Relaxed structures: CdSe/Zn0.5625Mg0.4375S0.4375Te0.5625 on ZnTe(110)

Each layer is strained to the substrate's lattice, and an alloy is one quasirandom cell.

Bulk Zn0.5625Mg0.4375S0.4375Te0.5625, strained in its (110) plane (7 Mg, 7 S, 9 Te and 9 Zn atoms), relaxed in r2SCAN+rVV10:
32
Lattice="8.6083 0 0 0 12.174 0 0 0 8.2244" pbc="T T T"
S 6.491 4.649 1.089
Zn 8.585 6.049 1.096
S 2.173 10.622 1.107
Te 6.438 10.617 1.105
Zn 4.155 11.981 1.056
S 2.108 4.744 1.185
Zn 4.339 5.903 1.214
Mg 0.184 12.172 1.204
Zn 1.995 3.11 2.927
Zn 6.588 3.083 2.891
S 8.545 7.596 2.927
Mg 2.185 8.883 2.912
Te 4.272 1.6 3.002
S 0.013 1.751 2.962
S 4.376 7.49 3
Zn 6.411 8.819 3.005
Mg 8.575 0.226 4.907
Zn 4.334 6.126 4.931
Te 2.162 4.676 5.024
Te 6.459 10.534 5.049
Te 6.456 4.584 5.1
Mg 8.605 6.372 5.092
Te 2.144 10.639 5.089
Zn 4.333 12.152 5.104
Te 4.333 1.52 7.26
Te 8.56 1.686 7.255
Te 4.259 7.422 7.262
Mg 6.629 8.86 7.255
Zn 6.409 3.215 7.405
Mg 2.182 3.306 7.423
S 0.057 7.48 7.35
Mg 1.986 9.094 7.402

A superlattice of the two layers (32 Cd, 14 Mg, 14 S, 32 Se, 18 Te and 18 Zn atoms), relaxed in r2SCAN:
128
Lattice="8.6083 0 0 0 12.174 0 0 0 33.8349" pbc="T T T"
Se 6.467 4.506 1.048
Cd 8.582 6.121 1.001
Cd 4.315 6.045 1.149
Se 2.12 4.572 1.186
Se 6.479 10.543 1.2
Se 2.124 10.551 1.159
Cd 4.307 12.063 1.177
Cd 8.601 12.129 1.195
Se 4.304 1.457 3.321
Cd 2.146 2.995 3.324
Cd 6.459 3.004 3.255
Se 4.307 7.531 3.346
Se 8.602 7.506 3.28
Cd 2.14 9.052 3.345
Se 8.605 1.461 3.364
Cd 6.466 9.054 3.382
Se 2.159 4.489 5.509
Se 6.457 4.477 5.471
Cd 0.001 6.014 5.475
Cd 4.312 6.023 5.52
Se 2.157 10.577 5.511
Se 6.457 10.592 5.522
Cd 0.007 12.121 5.536
Cd 4.303 12.134 5.507
Se 0.005 1.459 7.704
Se 4.309 1.456 7.689
Cd 2.158 2.994 7.691
Cd 6.461 2.999 7.674
Se 0.007 7.514 7.666
Se 4.308 7.523 7.701
Cd 2.155 9.065 7.688
Cd 6.465 9.053 7.673
Se 6.465 10.58 9.829
Se 2.156 4.488 9.874
Se 6.464 4.485 9.873
Cd 0.006 6.03 9.868
Cd 4.31 6.023 9.886
Se 2.156 10.569 9.869
Cd 0.008 12.116 9.872
Cd 4.309 12.11 9.857
Se 4.318 1.425 12.042
Cd 2.159 2.949 12.03
Cd 6.469 9.075 11.991
Se 0 1.425 12.059
Cd 6.463 2.979 12.058
Se 0.004 7.523 12.059
Se 4.312 7.541 12.058
Cd 2.151 9.072 12.055
Se 2.168 4.479 14.183
Se 6.455 4.471 14.248
Cd 0.012 5.997 14.232
Cd 4.308 6.018 14.221
Se 2.158 10.564 14.248
Se 6.463 10.554 14.178
Cd 4.317 12.126 14.245
Cd 0.001 12.123 14.263
Cd 6.46 8.896 16.252
Se 0.03 1.55 16.383
Se 4.27 1.471 16.418
Cd 2.168 9.045 16.41
Cd 2.174 3.141 16.464
Cd 6.435 3.057 16.509
Se 0.044 7.412 16.477
Se 4.276 7.391 16.49
Zn 4.156 12.067 18.339
Mg 0.211 0.063 18.445
S 2.202 10.705 18.403
Te 6.434 10.69 18.383
S 6.48 4.716 18.502
S 2.131 4.751 18.487
Zn 4.332 5.974 18.537
Zn 8.587 6.023 18.539
S 0.015 1.799 20.234
Zn 2.002 3.163 20.245
Mg 2.185 8.966 20.194
Te 4.275 1.658 20.303
Zn 6.581 3.128 20.259
S 4.368 7.574 20.306
S 8.554 7.66 20.295
Zn 6.423 8.892 20.301
Mg 8.578 0.301 22.192
Zn 4.327 6.198 22.228
Te 2.151 4.745 22.337
Te 6.463 10.615 22.346
Zn 4.326 0.035 22.398
Te 6.448 4.652 22.441
Mg 8.59 6.437 22.45
Te 2.134 10.707 22.382
Te 4.26 7.511 24.55
Te 4.327 1.585 24.558
Te 8.559 1.743 24.554
Mg 6.625 8.961 24.565
Zn 6.408 3.274 24.727
Mg 2.178 3.368 24.727
S 0.043 7.572 24.668
Mg 1.981 9.159 24.685
S 6.485 4.722 26.618
Zn 8.579 6.124 26.621
S 2.173 10.685 26.615
Zn 4.153 12.058 26.581
Mg 0.204 0.067 26.735
S 2.103 4.822 26.703
Zn 4.338 5.991 26.717
Te 6.443 10.697 26.66
Zn 6.58 3.147 28.411
Mg 2.191 8.957 28.419
Te 4.257 1.684 28.532
S 0.017 1.83 28.487
Zn 1.988 3.22 28.469
S 4.371 7.562 28.515
S 8.547 7.67 28.452
Zn 6.412 8.89 28.558
Mg 8.569 0.28 30.403
Zn 4.331 6.2 30.45
Zn 4.322 0.018 30.601
Te 6.453 4.649 30.61
Te 2.133 4.771 30.59
Mg 8.559 6.475 30.621
Te 6.458 10.624 30.603
Te 2.13 10.712 30.584
Te 4.297 7.632 32.686
Te 4.352 1.544 32.765
Te 8.544 1.644 32.795
Zn 6.412 3.17 32.818
S 8.595 7.697 32.772
Mg 2.177 3.224 32.879
Mg 1.974 9.133 32.878
Mg 6.612 9.127 32.931
